Relaxed structures: F-43m CdTe(110) on I-42d ZnSnSb2(110)

2 cells of CdTe(110) on 1 of ZnSnSb2(110), with [1-1-2] along [1-11]; the film is strained by −3.4% and −3.7% in the plane and +3.7% along its normal. The learned potential PET-MAD placed the film on the substrate, for up to three pairs of terminations. DFT then relaxed up to 6 Å on each side of the interface, with the rest of the substrate held and the rest of the film rigid, and the same atoms of each slab alone.

The strained slab of F-43m CdTe(110) alone (20 Cd and 20 Te atoms), relaxed in r2SCAN+rVV10:
40
Lattice="7.7172 0 0 -2.595 7.2678 0 0 0 35.84" pbc="T T F"
Te 3.46 2.982 6.915
Te -1.696 6.616 6.915
Cd 3.301 0.374 7.772
Cd 5.862 4.008 7.772
Cd 7.638 0.032 9.445
Cd 2.481 3.666 9.445
Te -0.197 2.834 9.622
Te 2.364 6.468 9.622
Cd 3.688 0.09 11.939
Te 3.595 2.873 11.938
Cd 6.249 3.724 11.939
Te -1.561 6.507 11.938
Cd 7.547 0.09 14.332
Te -0.264 2.873 14.331
Cd 2.39 3.724 14.332
Te 2.297 6.507 14.331
Cd 3.688 0.09 16.725
Te 3.595 2.873 16.724
Cd 6.249 3.724 16.725
Te -1.561 6.507 16.724
Cd 7.547 0.09 19.118
Te -0.264 2.873 19.117
Cd 2.39 3.724 19.118
Te 2.297 6.507 19.117
Cd 3.688 0.09 21.511
Te 3.595 2.873 21.51
Cd 6.249 3.724 21.511
Te -1.561 6.507 21.51
Cd 7.547 0.09 23.904
Te -0.264 2.873 23.903
Cd 2.39 3.724 23.904
Te 2.297 6.507 23.903
Te 3.653 2.831 26.221
Te -1.503 6.465 26.221
Cd 3.768 0.032 26.391
Cd 6.329 3.666 26.391
Cd 7.151 0.378 28.072
Cd 1.995 4.012 28.072
Te -0.411 2.987 28.925
Te 2.15 6.621 28.925
